Relaxed structures: Pa-3 MgTe2(100) on P4/mmm K2PdCl4(001)

1 cell of MgTe2(100) on 1 of K2PdCl4(001), with [010] along [100]; the film is strained by −0.5% and −0.5% in the plane and +0.5% along its normal. The learned potential PET-MAD placed the film on the substrate, for up to three pairs of terminations. DFT then relaxed up to 6 Å on each side of the interface, with the rest of the substrate held and the rest of the film rigid, and the same atoms of each slab alone.

The interface (20 Cl, 10 K, 14 Mg, 5 Pd and 28 Te atoms), relaxed in r2SCAN+rVV10:
77
Lattice="7.0043 0 0 0 7.0043 0 0 0 57.6" pbc="T T F"
K 0.012 3.504 6.661
Cl 5.358 1.631 8.344
Cl 1.639 1.634 8.365
Cl 1.641 5.364 8.372
Cl 5.36 5.363 8.359
Pd 7.002 7.001 8.401
K 3.504 0.002 10.325
K 7.001 3.503 10.431
Pd 0 0 12.398
Cl 1.637 1.637 12.398
Cl 5.367 1.637 12.398
Cl 1.637 5.367 12.398
Cl 5.367 5.367 12.398
K 3.502 0 14.403
K 0 3.502 14.403
Pd 0 0 16.409
Cl 1.637 1.637 16.409
Cl 5.367 1.637 16.409
Cl 1.637 5.367 16.409
Cl 5.367 5.367 16.409
K 3.502 0 18.414
K 0 3.502 18.414
Pd 0 0 20.42
Cl 1.637 1.637 20.42
Cl 5.367 1.637 20.42
Cl 1.637 5.367 20.42
Cl 5.367 5.367 20.42
K 3.504 6.982 22.377
K 6.993 3.525 22.486
Cl 1.629 1.602 24.319
Cl 5.321 5.367 24.42
Cl 5.392 1.677 24.457
Cl 1.593 5.33 24.532
Pd 6.984 6.993 24.452
K 3.497 0.09 26.088
Te 1.537 3.061 27.874
Te 6.563 6.557 27.905
Mg 5.985 2.197 28.976
Mg 2.047 5.619 29.115
Te 3.064 1.404 29.514
Te 4.984 4.911 29.529
Te 6.577 1.308 31.618
Te 1.42 4.774 31.698
Mg 5.707 5.6 32.346
Mg 2.299 2.072 32.358
Te 4.968 2.895 33.207
Te 3.052 6.401 33.208
Te 1.465 2.894 35.141
Te 6.557 6.404 35.14
Mg 5.762 2.1 35.943
Mg 2.262 5.602 35.949
Te 4.97 4.808 36.743
Te 3.055 1.307 36.75
Te 6.556 1.307 38.678
Te 1.465 4.808 38.682
Mg 2.259 2.102 39.484
Mg 5.759 5.607 39.48
Te 4.968 2.895 40.287
Te 3.052 6.401 40.288
Te 1.465 2.894 42.221
Te 6.557 6.404 42.22
Mg 5.762 2.1 43.023
Mg 2.262 5.602 43.029
Te 3.055 1.307 43.83
Te 4.97 4.808 43.823
Te 6.556 1.307 45.758
Te 1.465 4.808 45.762
Mg 2.216 2.128 46.608
Mg 5.806 5.633 46.604
Te 4.945 2.928 47.294
Te 3.079 6.429 47.294
Te 1.463 2.824 49.432
Te 6.564 6.326 49.425
Mg 5.618 2.069 49.894
Mg 2.407 5.575 49.895
Te 3.073 1.174 50.979
Te 4.952 4.677 50.972

The strained slab of Pa-3 MgTe2(100) alone (14 Mg and 28 Te atoms), relaxed in r2SCAN+rVV10:
42
Lattice="7.0043 0 0 0 7.0043 0 0 0 36" pbc="T T F"
Te 1.479 3.04 6.465
Te 6.541 6.543 6.465
Mg 5.931 2.159 7.561
Mg 2.087 5.659 7.563
Te 3.054 1.394 8.05
Te 4.965 4.899 8.051
Te 6.582 1.3 10.174
Te 1.435 4.802 10.177
Mg 2.301 2.095 10.872
Mg 5.716 5.597 10.874
Te 4.967 2.908 11.723
Te 3.05 6.414 11.724
Te 1.464 2.907 13.657
Te 6.555 6.416 13.656
Mg 5.76 2.113 14.459
Mg 2.26 5.615 14.465
Te 3.053 1.32 15.266
Te 4.968 4.821 15.259
Te 6.554 1.319 17.194
Te 1.464 4.821 17.198
Mg 2.257 2.115 18
Mg 5.757 5.62 17.996
Te 4.967 2.908 18.803
Te 3.05 6.414 18.804
Te 1.464 2.907 20.737
Te 6.555 6.416 20.736
Mg 5.76 2.113 21.539
Mg 2.26 5.615 21.544
Te 3.053 1.32 22.346
Te 4.968 4.821 22.339
Te 6.554 1.319 24.273
Te 1.464 4.821 24.278
Mg 2.215 2.141 25.124
Mg 5.805 5.646 25.12
Te 4.944 2.94 25.81
Te 3.078 6.442 25.811
Te 1.462 2.837 27.948
Te 6.562 6.338 27.942
Mg 5.617 2.082 28.41
Mg 2.405 5.588 28.411
Te 3.071 1.187 29.495
Te 4.95 4.689 29.488
